Relaxed point defects in MgSbRb (P4/nmm)

Each is one defect in a periodic cell, named by the atoms that it adds and removes. Nearby atoms may have rearranged, and its site needn't be the most stable one. Unless it was free, the lattice is the bulk crystal's, which may come from another functional.

Sb in place of one Rb atom (Mg16Rb15Sb17, charge -3, atomic moments summing to 0.4 μB), loosely relaxed in r2SCAN:
48
Lattice="0 9.7839 -8.5616 9.7839 0 -8.5616 -9.7839 0 -8.5616" pbc="T T T"
Rb -0.969 8.824 -22.41
Rb 1.194 6.159 -20.157
Sb -1.256 3.676 -18.785
Sb -6.102 8.54 -18.782
Sb 3.769 8.414 -18.706
Sb -1.422 8.34 -18.62
Mg 1.186 8.733 -17.431
Mg 1.218 3.686 -17.207
Mg 3.685 6.049 -17.065
Mg 6.144 8.534 -17.067
Mg -3.626 3.707 -17.009
Mg -1.289 6.035 -17.007
Mg -6.068 6.18 -17.006
Mg -3.732 8.509 -17.005
Sb 1.211 1.217 -15.798
Sb 1.224 6.077 -15.526
Sb 6.105 6.106 -15.395
Sb -3.678 6.105 -15.298
Rb -6.167 3.605 -14.213
Rb -1.191 8.614 -14.219
Rb 3.631 8.595 -14.223
Rb -0.977 3.395 -13.907
Rb -6.386 8.82 -13.908
Rb 3.392 3.386 -13.847
Rb -3.6 1.196 -11.58
Rb 6.024 1.233 -11.581
Rb -3.676 6.106 -11.603
Rb 1.236 6.059 -11.596
Rb 6.106 6.107 -11.624
Sb 1.235 1.192 -11.323
Sb -6.096 3.677 -10.253
Sb -1.256 8.533 -10.255
Sb -1.337 3.798 -10.147
Sb 3.847 3.878 -10.061
Mg -0.894 1.18 -9.01
Mg 3.35 1.252 -8.987
Mg 1.247 3.487 -8.862
Mg -6.093 1.221 -8.633
Mg 8.519 1.209 -8.638
Mg 1.209 8.528 -8.643
Mg -3.713 3.676 -8.504
Mg -1.258 6.162 -8.503
Sb -3.709 1.228 -6.965
Sb 6.133 1.201 -6.969
Sb 1.201 6.136 -6.962
Sb 1.216 1.216 -6.947
Rb -1.206 3.616 -5.662
Rb 1.214 1.214 -2.978

Rb in place of one Sb atom (Mg16Rb17Sb15, charge +2), relaxed in r2SCAN:
48
Lattice="0 9.7839 -8.5616 9.7839 0 -8.5616 -9.7839 0 -8.5616" pbc="T T T"
Rb -1.43 8.35 -22.587
Rb 1.226 6.168 -20.217
Sb -1.237 3.678 -18.856
Sb -6.101 8.543 -18.855
Sb -1.225 8.552 -18.718
Sb 3.673 8.551 -18.698
Mg 1.221 3.744 -17.382
Mg -1.226 6.089 -17.162
Mg -3.691 8.556 -17.164
Mg 3.669 6.094 -17.144
Mg 1.219 8.493 -17.08
Mg 6.134 8.563 -17.147
Sb -3.672 6.112 -15.576
Sb 6.121 6.114 -15.576
Sb 1.221 5.968 -15.521
Rb 1.239 1.268 -14.496
Rb -6.113 3.67 -14.129
Rb -1.227 8.554 -14.129
Rb 3.664 8.564 -14.137
Rb -1.455 3.895 -14.001
Rb 3.894 3.889 -14.008
Rb -5.892 8.332 -14.012
Rb -3.613 1.219 -11.652
Rb 6.063 1.214 -11.651
Rb 1.221 6.059 -11.649
Rb 6.12 6.115 -11.588
Rb -3.669 6.114 -11.541
Rb 1.222 1.215 -11.077
Sb -6.097 3.682 -10.274
Sb -1.238 8.54 -10.275
Sb 3.671 3.668 -10.162
Sb -1.225 3.669 -10.141
Mg -6.039 1.217 -8.816
Mg 8.493 1.219 -8.809
Mg 1.224 8.496 -8.803
Mg -3.683 3.663 -8.585
Mg 6.135 3.668 -8.604
Mg -1.216 6.129 -8.588
Mg 3.669 6.133 -8.605
Mg -1.285 1.215 -8.521
Mg 3.731 1.224 -8.521
Mg 1.229 3.727 -8.522
Sb -3.807 1.217 -6.962
Sb 1.222 1.22 -6.982
Sb 6.251 1.227 -6.963
Sb 1.229 6.247 -6.963
Rb -1.215 3.662 -5.576
Rb 1.224 1.219 -3.127

Rb in place of one Sb atom (Mg16Rb17Sb15, charge +4), relaxed in r2SCAN:
48
Lattice="0 9.7839 -8.5616 9.7839 0 -8.5616 -9.7839 0 -8.5616" pbc="T T T"
Rb -1.42 8.36 -22.548
Rb 1.229 6.272 -20.281
Sb -1.218 3.662 -18.743
Sb -6.118 8.562 -18.741
Sb -1.229 8.551 -18.692
Sb 3.671 8.556 -18.689
Mg 1.225 4.172 -17.519
Mg -3.703 3.709 -17.074
Mg -6.072 6.076 -17.075
Mg -1.265 6.146 -17.073
Mg 3.714 6.148 -17.077
Mg -3.634 8.515 -17.074
Mg 1.222 8.548 -17.09
Mg 6.081 8.516 -17.078
Rb 1.24 1.245 -15.476
Sb 1.227 6.023 -15.469
Sb -3.669 6.113 -15.476
Sb 6.117 6.115 -15.479
Rb -6.142 3.639 -14.059
Rb -1.196 8.584 -14.059
Rb 3.646 8.581 -14.063
Rb -1.423 3.865 -13.975
Rb 3.877 3.875 -13.975
Rb -5.919 8.361 -13.977
Rb -3.507 1.224 -11.72
Rb 5.959 1.212 -11.714
Rb 1.217 5.954 -11.716
Rb -3.668 6.113 -11.538
Rb 6.118 6.114 -11.539
Rb 1.223 1.219 -11.304
Sb -6.116 3.664 -10.177
Sb -1.218 8.561 -10.176
Sb -1.224 3.668 -10.128
Sb 3.676 3.671 -10.131
Mg -5.611 1.221 -8.957
Mg 8.065 1.219 -8.949
Mg 1.223 8.063 -8.948
Mg -1.233 1.218 -8.53
Mg 3.678 1.222 -8.53
Mg -3.633 3.712 -8.516
Mg 1.226 3.675 -8.53
Mg -1.266 6.077 -8.517
Sb -3.757 1.223 -6.911
Sb 1.223 1.22 -6.95
Sb 6.2 1.22 -6.91
Sb 1.221 6.198 -6.912
Rb -1.2 3.645 -5.501
Rb 1.224 1.22 -3.111

Rb in place of one Sb atom (Mg16Rb17Sb15, charge -2, atomic moments summing to 0.8 μB), relaxed in r2SCAN:
48
Lattice="0 9.7839 -8.5616 9.7839 0 -8.5616 -9.7839 0 -8.5616" pbc="T T T"
Rb -1.32 8.473 -22.686
Rb 1.18 6.177 -20.206
Sb -1.313 3.735 -18.971
Sb -6.055 8.477 -18.973
Sb 3.651 8.534 -18.688
Sb -1.259 8.533 -18.636
Mg 1.126 3.48 -17.178
Mg -1.24 6.034 -17.195
Mg 3.616 6.039 -17.188
Mg -3.758 8.555 -17.194
Mg 6.164 8.61 -17.19
Mg -0.999 1.319 -17.058
Mg -8.472 8.798 -17.054
Mg 1.189 8.47 -17.018
Sb -3.713 6.083 -15.605
Sb 6.121 6.125 -15.637
Sb 1.203 5.994 -15.507
Rb 1.508 1.536 -14.234
Rb -6.126 3.671 -14.157
Rb -1.276 8.516 -14.158
Rb 3.678 8.553 -14.198
Rb -1.44 3.772 -14.07
Rb -6.026 8.36 -14.066
Rb 3.935 3.941 -14.03
Rb 6.154 6.165 -11.686
Rb -3.618 1.184 -11.643
Rb 6.095 1.195 -11.601
Rb 1.191 6.103 -11.601
Rb -3.68 6.111 -11.534
Rb 1.143 1.145 -10.998
Sb -6.13 3.661 -10.319
Sb -1.218 8.575 -10.27
Sb 3.634 3.641 -10.216
Sb -1.254 3.656 -10.132
Mg 6.128 3.643 -8.69
Mg 3.633 6.138 -8.691
Mg -6.311 1.134 -8.609
Mg -3.749 3.621 -8.628
Mg -1.18 6.171 -8.631
Mg -1.319 1.197 -8.456
Mg 3.687 1.223 -8.509
Mg 1.215 3.695 -8.51
Sb 6.122 1.246 -7
Sb 1.236 6.131 -6.998
Sb -3.795 1.213 -6.943
Sb 1.199 1.206 -6.947
Rb -1.237 3.685 -5.635
Rb 1.197 1.201 -3.068

Rb in place of one Sb atom (Mg16Rb17Sb15, charge -4), relaxed in r2SCAN:
48
Lattice="0 9.7839 -8.5616 9.7839 0 -8.5616 -9.7839 0 -8.5616" pbc="T T T"
Rb -1.38 8.403 -22.674
Rb 1.212 6.169 -20.195
Sb -1.258 3.701 -18.926
Sb -6.073 8.519 -18.933
Sb -1.232 8.55 -18.687
Sb 3.659 8.565 -18.694
Mg -1.191 6.044 -17.229
Mg 3.639 6.049 -17.239
Mg -3.738 8.59 -17.23
Mg 6.178 8.59 -17.238
Mg -0.929 1.215 -17.043
Mg 1.214 3.361 -17.042
Mg 1.222 8.502 -17.024
Mg -8.547 8.868 -17.033
Sb -3.671 6.114 -15.654
Sb 1.234 6.059 -15.556
Sb 6.118 6.115 -15.636
Rb 1.245 1.238 -14.162
Rb -6.088 3.695 -14.225
Rb -1.254 8.531 -14.223
Rb 3.686 8.542 -14.205
Rb -1.391 3.822 -14.118
Rb 3.833 3.838 -14.109
Rb -5.956 8.399 -14.11
Rb -3.665 6.118 -11.661
Rb 6.122 6.111 -11.65
Rb -3.608 1.206 -11.636
Rb 6.061 1.231 -11.633
Rb 1.234 6.058 -11.634
Rb 1.221 1.214 -10.95
Sb -6.056 3.717 -10.418
Sb -1.274 8.504 -10.413
Sb -1.21 3.655 -10.132
Sb 3.677 3.674 -10.135
Mg -3.727 3.638 -8.677
Mg 6.18 3.637 -8.671
Mg -1.188 6.174 -8.676
Mg 3.638 6.18 -8.672
Mg -6.405 1.225 -8.494
Mg -1.278 1.22 -8.464
Mg 3.721 1.221 -8.468
Mg 1.226 3.722 -8.465
Sb -3.726 1.234 -6.995
Sb 6.162 1.213 -6.998
Sb 1.216 6.167 -6.995
Sb 1.223 1.222 -6.944
Rb -1.238 3.685 -5.64
Rb 1.224 1.219 -3.069

Rb in place of one Sb atom (Mg16Rb17Sb15, charge +3, atomic moments summing to 0.4 μB), relaxed in r2SCAN:
48
Lattice="0 9.7839 -8.5616 9.7839 0 -8.5616 -9.7839 0 -8.5616" pbc="T T T"
Rb -1.428 8.349 -22.559
Rb 1.229 6.217 -20.245
Sb -1.241 3.68 -18.813
Sb -6.097 8.539 -18.813
Sb -1.224 8.552 -18.705
Sb 3.672 8.555 -18.694
Mg 1.223 3.953 -17.471
Mg -3.675 3.687 -17.122
Mg -6.095 6.105 -17.124
Mg -1.246 6.116 -17.12
Mg 3.69 6.119 -17.115
Mg -3.663 8.536 -17.121
Mg 1.221 8.519 -17.086
Mg 6.11 8.54 -17.117
Sb 1.222 5.98 -15.501
Sb -3.672 6.111 -15.526
Sb 6.119 6.115 -15.532
Rb 1.236 1.271 -14.825
Rb -6.129 3.653 -14.103
Rb -1.211 8.57 -14.102
Rb 3.657 8.573 -14.108
Rb -1.449 3.89 -13.974
Rb 3.895 3.889 -13.983
Rb -5.903 8.341 -13.985
Rb -3.565 1.22 -11.68
Rb 6.014 1.211 -11.677
Rb 1.219 6.012 -11.674
Rb 6.119 6.115 -11.564
Rb -3.669 6.114 -11.54
Rb 1.223 1.215 -11.206
Sb -6.096 3.682 -10.244
Sb -1.239 8.538 -10.247
Sb -1.224 3.668 -10.133
Sb 3.673 3.667 -10.146
Mg -5.836 1.217 -8.901
Mg 8.289 1.215 -8.895
Mg 1.223 8.295 -8.886
Mg -3.66 3.686 -8.554
Mg -1.239 6.105 -8.557
Mg -1.259 1.216 -8.526
Mg 3.705 1.222 -8.525
Mg 1.228 3.7 -8.526
Sb 1.222 1.217 -6.965
Sb -3.796 1.22 -6.943
Sb 6.241 1.223 -6.943
Sb 1.225 6.234 -6.945
Rb -1.207 3.652 -5.547
Rb 1.224 1.218 -3.11

Rb in place of one Sb atom (Mg16Rb17Sb15, charge +1, atomic moments summing to 0.3 μB), loosely relaxed in r2SCAN:
48
Lattice="0 9.7839 -8.5616 9.7839 0 -8.5616 -9.7839 0 -8.5616" pbc="T T T"
Rb -1.411 8.369 -22.636
Rb 1.234 6.138 -20.199
Sb -1.292 3.733 -18.949
Sb -6.048 8.49 -18.943
Sb 3.676 8.548 -18.71
Sb -1.213 8.565 -18.743
Mg 1.089 3.652 -17.286
Mg -1.234 6.092 -17.206
Mg 3.636 6.074 -17.152
Mg -3.686 8.548 -17.204
Mg 6.152 8.595 -17.154
Mg 1.215 8.499 -17.08
Sb -3.67 6.113 -15.592
Sb 6.119 6.115 -15.611
Sb 1.196 6.008 -15.522
Rb 1.243 1.262 -14.406
Rb 3.671 8.556 -14.175
Rb -6.106 3.676 -14.109
Rb 3.88 3.874 -14.058
Rb -1.232 8.545 -14.109
Rb -1.432 3.87 -14.042
Rb -5.917 8.357 -14.046
Rb 6.118 6.118 -11.66
Rb -3.642 1.228 -11.635
Rb 6.092 1.206 -11.634
Rb 1.213 6.088 -11.633
Rb -3.668 6.113 -11.498
Rb 1.222 1.215 -11.066
Sb -6.158 3.621 -10.192
Sb -1.228 3.672 -10.152
Sb 3.661 3.656 -10.187
Sb -1.179 8.601 -10.192
Mg -6.13 1.088 -8.715
Mg 8.583 1.352 -8.711
Mg 1.354 8.583 -8.707
Mg -3.703 3.632 -8.592
Mg 6.131 3.677 -8.645
Mg -1.186 6.148 -8.594
Mg 3.679 6.128 -8.645
Mg -1.278 1.211 -8.519
Mg 3.724 1.228 -8.521
Mg 1.233 3.72 -8.522
Sb -3.765 1.194 -6.963
Sb 1.222 1.219 -6.978
Sb 6.209 1.25 -6.965
Sb 1.252 6.207 -6.966
Rb -1.222 3.669 -5.615
Rb 1.224 1.219 -3.111

Rb in place of one Sb atom (Mg16Rb17Sb15, charge -1, atomic moments summing to 0.4 μB), loosely relaxed in r2SCAN:
48
Lattice="0 9.7839 -8.5616 9.7839 0 -8.5616 -9.7839 0 -8.5616" pbc="T T T"
Rb -1.283 8.51 -22.732
Rb 1.173 6.2 -20.225
Sb -1.382 3.77 -19.036
Sb -6.021 8.415 -19.032
Sb 3.647 8.514 -18.669
Sb -1.255 8.535 -18.622
Mg 0.983 3.576 -17.308
Mg -1.28 6.04 -17.186
Mg -3.75 8.516 -17.184
Mg -1.078 1.431 -17.105
Mg 3.611 6.035 -17.143
Mg 6.148 8.621 -17.146
Mg -8.362 8.72 -17.101
Mg 1.183 8.456 -17.023
Sb -3.725 6.071 -15.576
Sb 6.13 6.135 -15.626
Sb 1.181 5.94 -15.496
Rb 1.695 1.732 -14.395
Rb 3.667 8.562 -14.208
Rb -6.14 3.654 -14.102
Rb -1.284 8.505 -14.112
Rb -1.459 3.761 -14.026
Rb -6.037 8.343 -14.026
Rb 4.033 4.03 -13.923
Rb -3.594 1.179 -11.66
Rb 6.197 6.21 -11.739
Rb 6.085 1.169 -11.592
Rb 1.166 6.095 -11.593
Rb -3.676 6.116 -11.459
Rb 1.125 1.127 -11.103
Sb -6.184 3.605 -10.199
Sb 3.616 3.624 -10.227
Sb -1.272 3.653 -10.114
Sb -1.166 8.625 -10.13
Mg -6.214 0.994 -8.734
Mg 6.093 3.662 -8.693
Mg 3.652 6.105 -8.693
Mg -3.751 3.617 -8.584
Mg -1.169 6.154 -8.587
Mg -1.329 1.19 -8.462
Mg 3.663 1.222 -8.524
Mg 1.216 3.67 -8.525
Sb 6.104 1.274 -7.001
Sb 1.263 6.114 -7.001
Sb -3.84 1.192 -6.935
Sb 1.178 1.183 -6.942
Rb -1.227 3.676 -5.647
Rb 1.189 1.194 -3.064

Rb in place of one Sb atom (Mg16Rb17Sb15, charge -3, atomic moments summing to 0.5 μB), relaxed in r2SCAN:
48
Lattice="0 9.7839 -8.5616 9.7839 0 -8.5616 -9.7839 0 -8.5616" pbc="T T T"
Rb -1.391 8.391 -22.669
Rb 1.21 6.139 -20.193
Sb -1.258 3.704 -18.923
Sb -6.077 8.521 -18.928
Sb -1.228 8.554 -18.715
Sb 3.667 8.561 -18.721
Mg 3.631 6.046 -17.242
Mg -1.194 6.052 -17.234
Mg -3.731 8.589 -17.233
Mg 6.182 8.599 -17.24
Mg -0.962 1.223 -17.033
Mg 1.224 3.408 -17.04
Mg 1.216 8.504 -17.037
Mg -8.555 8.822 -17.026
Sb 6.119 6.113 -15.661
Sb -3.672 6.111 -15.641
Sb 1.229 6.065 -15.548
Rb 1.249 1.249 -14.158
Rb -6.094 3.69 -14.208
Rb -1.247 8.536 -14.209
Rb 3.684 8.545 -14.202
Rb -1.38 3.818 -14.134
Rb 3.843 3.846 -14.11
Rb -5.964 8.399 -14.128
Rb 6.12 6.115 -11.653
Rb -3.643 1.205 -11.63
Rb 6.1 1.23 -11.626
Rb -3.666 6.115 -11.625
Rb 1.235 6.095 -11.627
Rb 1.218 1.213 -10.947
Sb -6.078 3.699 -10.396
Sb -1.251 8.526 -10.388
Sb -1.216 3.659 -10.16
Sb 3.67 3.667 -10.168
Mg -3.732 3.627 -8.68
Mg 6.173 3.637 -8.677
Mg -1.179 6.177 -8.679
Mg 3.638 6.172 -8.677
Mg -6.37 1.221 -8.481
Mg -1.277 1.213 -8.473
Mg 3.72 1.227 -8.479
Mg 1.231 3.718 -8.478
Sb -3.719 1.228 -6.981
Sb 1.223 1.22 -6.952
Sb 6.156 1.219 -6.988
Sb 1.22 6.154 -6.987
Rb -1.236 3.682 -5.636
Rb 1.224 1.219 -3.054

One Sb vacancy (Mg36Rb36Sb35, charge +3), relaxed in r2SCAN:
107
Lattice="0 14.6759 -8.5616 14.6759 0 -8.5616 -14.6759 0 -8.5616" pbc="T T T"
Rb -1.321 13.354 -22.623
Rb 3.767 13.355 -22.622
Rb -3.679 10.996 -20.131
Rb 1.224 11.005 -20.125
Sb -1.226 8.543 -18.729
Sb 3.672 8.548 -18.728
Sb -1.228 13.448 -18.737
Sb 3.675 13.448 -18.736
Sb -6.133 13.45 -18.728
Sb 8.578 13.45 -18.727
Mg 1.225 4.043 -17.373
Mg -3.73 3.72 -17.086
Mg -6.129 6.13 -17.12
Mg -1.274 6.175 -17.085
Mg 3.72 6.178 -17.084
Mg -8.546 8.546 -17.12
Mg -3.683 8.573 -17.121
Mg 1.223 8.579 -17.147
Mg 6.129 8.575 -17.12
Mg -10.955 10.945 -17.086
Mg -6.102 10.993 -17.121
Mg -1.228 11.004 -17.116
Mg 3.675 11.006 -17.115
Mg 8.546 10.993 -17.12
Mg -8.5 13.401 -17.085
Mg -3.671 13.447 -17.116
Mg 1.224 13.439 -17.12
Mg 6.118 13.446 -17.115
Mg 10.946 13.401 -17.084
Sb -3.637 1.223 -15.478
Sb -8.559 6.116 -15.513
Sb -3.685 6.13 -15.492
Sb 1.222 6.082 -15.477
Sb 6.132 6.131 -15.49
Sb -13.452 11.037 -15.478
Sb -8.545 10.99 -15.492
Sb -3.671 11.004 -15.516
Sb 1.223 10.985 -15.521
Sb 6.116 11.004 -15.513
Sb 10.99 10.989 -15.493
Rb -6.126 3.698 -14.081
Rb 8.573 3.697 -14.082
Rb -1.322 3.766 -14.059
Rb 3.768 3.768 -14.059
Rb -10.977 8.55 -14.081
Rb 13.424 8.549 -14.083
Rb -6.115 8.56 -14.085
Rb -1.253 8.571 -14.083
Rb 3.698 8.572 -14.082
Rb 8.561 8.56 -14.084
Rb -6.104 13.422 -14.083
Rb 8.55 13.423 -14.083
Rb -1.223 13.451 -14.106
Rb 3.67 13.451 -14.106
Rb -8.444 1.224 -11.708
Rb -13.452 6.231 -11.707
Rb 1.223 10.891 -11.71
Rb -3.671 1.224 -11.564
Rb 6.117 1.223 -11.564
Rb -8.537 6.14 -11.597
Rb -3.681 6.127 -11.57
Rb 1.223 6.117 -11.564
Rb 6.128 6.127 -11.57
Rb 10.984 6.139 -11.598
Rb -8.55 10.995 -11.57
Rb -3.692 10.984 -11.596
Rb 6.139 10.984 -11.597
Rb 1.224 1.225 -11.426
Sb -6.128 3.673 -10.166
Sb -1.229 3.676 -10.174
Sb 3.674 3.675 -10.173
Sb 8.576 3.673 -10.167
Sb -6.115 8.561 -10.166
Sb -1.226 8.578 -10.166
Sb 3.673 8.575 -10.167
Sb 8.561 8.561 -10.167
Sb -11.018 3.659 -10.147
Sb 13.469 3.655 -10.145
Sb -1.21 13.467 -10.146
Sb 3.655 13.468 -10.146
Mg -10.632 1.225 -8.813
Mg 13.078 1.223 -8.812
Mg 1.223 13.077 -8.813
Mg -6.096 1.223 -8.586
Mg -1.236 1.224 -8.558
Mg 3.682 1.223 -8.556
Mg 8.543 1.224 -8.586
Mg -3.671 3.675 -8.553
Mg 1.223 3.682 -8.557
Mg 6.117 3.675 -8.553
Mg -6.101 6.129 -8.558
Mg -1.229 6.118 -8.553
Mg 3.676 6.118 -8.553
Mg -3.683 8.546 -8.559
Mg 1.224 8.542 -8.586
Mg -8.498 3.72 -8.523
Mg -1.274 10.946 -8.523
Sb -3.689 1.222 -6.959
Sb 1.222 1.222 -6.968
Sb 6.138 1.223 -6.959
Sb -3.671 6.115 -6.951
Sb 1.224 6.137 -6.959
Sb -8.593 1.221 -6.917
Rb -1.223 3.67 -5.543
Rb 3.669 3.669 -5.546
Rb -3.785 1.223 -3.147
Rb 1.223 1.224 -3.106

Sb in place of one Mg atom (Mg35Rb36Sb37, charge +3), relaxed in r2SCAN:
108
Lattice="0 14.6759 -8.5616 14.6759 0 -8.5616 -14.6759 0 -8.5616" pbc="T T T"
Rb -1.255 13.395 -22.62
Rb 3.669 13.398 -22.58
Rb -3.662 10.99 -20.157
Rb 1.217 10.988 -20.13
Sb -6.113 13.437 -18.775
Sb 3.669 8.477 -18.714
Sb -1.221 8.562 -18.734
Sb 3.669 13.437 -18.728
Sb -1.231 13.457 -18.733
Sb 8.569 13.457 -18.733
Mg -3.675 3.688 -17.129
Mg 1.097 3.795 -17.123
Mg -1.259 6.15 -17.122
Mg -8.541 8.555 -17.118
Mg -3.669 8.56 -17.123
Mg 1.204 8.562 -17.116
Mg 6.134 8.562 -17.116
Mg -6.079 10.972 -17.124
Mg -1.224 11.007 -17.124
Mg 3.668 11.001 -17.104
Mg 8.561 11.007 -17.125
Mg -8.435 13.324 -17.125
Mg -3.665 13.433 -17.129
Mg 1.217 13.447 -17.124
Mg 6.121 13.446 -17.124
Mg 11.003 13.433 -17.129
Mg 3.668 6.184 -16.975
Mg -11.008 10.936 -16.977
Sb 1.268 1.219 -15.573
Sb -3.586 1.223 -15.531
Sb -8.564 6.121 -15.514
Sb -3.673 6.113 -15.512
Sb 1.204 6.114 -15.47
Sb 6.132 6.114 -15.471
Sb -13.473 11.003 -15.474
Sb -8.543 11.003 -15.475
Sb -3.667 11.007 -15.512
Sb 1.225 10.998 -15.514
Sb 6.113 10.998 -15.515
Sb 11.004 11.007 -15.512
Rb -6.097 3.674 -14.116
Rb -1.258 3.725 -14.055
Rb 8.595 3.726 -14.056
Rb -11.007 8.53 -14.056
Rb -6.097 8.552 -14.087
Rb -1.242 8.57 -14.089
Rb 3.669 8.593 -14.056
Rb 8.579 8.57 -14.089
Rb 13.434 8.552 -14.087
Rb -6.084 13.394 -14.059
Rb -1.243 13.447 -14.117
Rb 8.58 13.447 -14.117
Rb 3.669 13.454 -14.146
Rb 3.669 3.72 -14.016
Rb -8.509 1.223 -11.666
Rb -3.639 1.224 -11.628
Rb -13.51 6.148 -11.629
Rb -8.504 6.149 -11.629
Rb -3.661 6.135 -11.598
Rb 1.217 6.134 -11.567
Rb 6.121 6.135 -11.567
Rb 10.998 6.135 -11.597
Rb -8.556 10.988 -11.568
Rb -3.676 10.99 -11.596
Rb 1.164 10.975 -11.629
Rb 6.174 10.975 -11.629
Rb 1.227 1.225 -11.541
Rb 6.112 1.225 -11.54
Sb -6.113 3.688 -10.211
Sb -1.231 3.667 -10.172
Sb 3.669 3.682 -10.163
Sb 8.568 3.667 -10.172
Sb 13.451 3.688 -10.21
Sb -6.118 8.562 -10.173
Sb -1.223 8.56 -10.173
Sb 3.669 8.644 -10.156
Sb 8.561 8.56 -10.174
Sb -1.225 13.437 -10.213
Sb -11.006 3.631 -10.119
Sb 3.669 13.495 -10.116
Mg -6.045 1.224 -8.708
Mg 13.382 1.224 -8.708
Sb -11.007 1.226 -8.566
Mg -1.231 1.224 -8.581
Mg 3.669 1.218 -8.56
Mg 8.568 1.225 -8.58
Mg -3.664 3.688 -8.568
Mg 1.215 3.676 -8.561
Mg 6.121 3.675 -8.561
Mg -8.435 3.795 -8.562
Mg -6.08 6.15 -8.561
Mg -1.224 6.117 -8.562
Mg 8.561 6.117 -8.562
Mg -3.67 8.56 -8.562
Mg 1.203 8.555 -8.556
Mg -1.26 10.972 -8.563
Mg 1.097 13.324 -8.563
Mg 3.669 6.121 -8.542
Sb -8.607 1.219 -7.011
Sb -3.752 1.223 -6.969
Sb 1.207 1.223 -6.959
Sb 6.129 1.222 -6.959
Sb -3.666 6.114 -6.951
Sb 1.225 6.122 -6.952
Rb -1.242 3.674 -5.555
Rb 3.669 3.666 -5.58
Rb -3.7 1.224 -3.067
Rb 1.171 1.223 -3.105

Mg in place of one Rb atom (Mg37Rb35Sb36, charge +1), relaxed in r2SCAN:
108
Lattice="0 14.6759 -8.5616 14.6759 0 -8.5616 -14.6759 0 -8.5616" pbc="T T T"
Rb -1.138 13.539 -22.644
Rb 3.579 13.541 -22.643
Rb -3.645 11.034 -20.172
Rb 1.223 11.04 -20.202
Sb -1.215 8.591 -18.758
Sb 3.659 8.587 -18.758
Sb -6.088 13.462 -18.759
Sb 8.532 13.459 -18.757
Sb -1.101 13.579 -18.749
Sb 3.547 13.571 -18.749
Mg 1.222 3.67 -17.18
Mg -3.667 8.559 -17.16
Mg 6.109 8.559 -17.159
Mg -6.118 11.011 -17.16
Mg 8.56 11.01 -17.158
Mg -1.225 6.113 -17.144
Mg 3.667 6.111 -17.144
Mg 1.222 8.543 -17.147
Mg -1.19 11.007 -17.134
Mg 3.636 11.005 -17.135
Mg -8.566 13.453 -17.144
Mg -3.672 13.487 -17.134
Mg 6.112 13.483 -17.134
Mg 11.009 13.452 -17.144
Mg 1.225 13.34 -17.016
Sb 1.22 1.223 -15.622
Sb -8.586 6.091 -15.574
Sb -3.645 11.031 -15.576
Sb 6.09 11.027 -15.571
Sb -3.664 1.222 -15.543
Sb -3.67 6.113 -15.541
Sb 1.221 6.105 -15.547
Sb 6.111 6.112 -15.542
Sb -13.455 11.012 -15.543
Sb -8.565 11.007 -15.542
Sb 1.223 10.963 -15.47
Sb 11.006 11.006 -15.541
Rb -1.139 3.582 -14.083
Rb 3.579 3.579 -14.081
Rb -6.096 3.677 -14.119
Rb 8.532 3.678 -14.114
Rb -1.233 8.536 -14.117
Rb 3.675 8.534 -14.116
Rb -11.001 8.584 -14.116
Rb -6.117 8.559 -14.141
Rb 8.558 8.559 -14.14
Rb 13.442 8.584 -14.116
Rb -6.142 13.443 -14.114
Rb -1.258 13.417 -14.06
Rb 3.7 13.42 -14.059
Rb 8.581 13.443 -14.118
Rb -8.543 1.223 -11.614
Rb -3.639 1.224 -11.64
Rb 6.078 1.222 -11.64
Rb -13.455 6.136 -11.613
Rb -8.553 6.126 -11.624
Rb -3.647 6.088 -11.612
Rb 1.22 6.082 -11.641
Rb 6.088 6.09 -11.611
Rb 10.995 6.125 -11.625
Rb -8.589 11.03 -11.61
Rb -3.681 10.997 -11.624
Rb 1.222 10.987 -11.613
Rb 6.122 10.998 -11.625
Mg 1.194 1.224 -10.191
Sb -1.104 3.545 -10.187
Sb 3.547 3.551 -10.188
Sb -10.992 3.686 -10.219
Sb -6.09 3.661 -10.196
Sb 8.533 3.663 -10.197
Sb 13.435 3.687 -10.215
Sb -1.219 8.533 -10.196
Sb 3.66 8.536 -10.199
Sb -6.117 8.561 -10.202
Sb 8.559 8.562 -10.203
Sb -1.24 13.437 -10.218
Sb 3.684 13.438 -10.215
Mg -11.007 1.224 -8.618
Mg -6.135 1.223 -8.586
Mg 8.576 1.223 -8.585
Mg 13.448 1.223 -8.618
Mg -3.674 3.635 -8.571
Mg 6.114 3.636 -8.574
Mg -8.568 3.668 -8.583
Mg 11.008 3.668 -8.582
Mg -6.119 6.111 -8.598
Mg -1.192 6.115 -8.572
Mg 3.635 6.117 -8.574
Mg 8.56 6.112 -8.598
Mg -3.668 8.561 -8.597
Mg 1.222 8.578 -8.587
Mg 6.109 8.562 -8.599
Mg -1.224 11.01 -8.582
Mg 3.666 11.011 -8.582
Mg 1.221 13.449 -8.616
Mg 3.776 1.223 -8.463
Mg 1.224 3.782 -8.455
Mg -1.342 1.224 -8.446
Sb -8.571 1.222 -6.985
Sb 1.221 1.223 -7.003
Sb -3.648 6.09 -7.011
Sb -3.717 1.222 -6.905
Sb 6.155 1.221 -6.911
Sb 1.221 6.158 -6.909
Rb -1.258 3.703 -5.496
Rb 3.701 3.701 -5.5
Rb -3.692 1.224 -3.05
Rb 1.221 1.224 -3.049
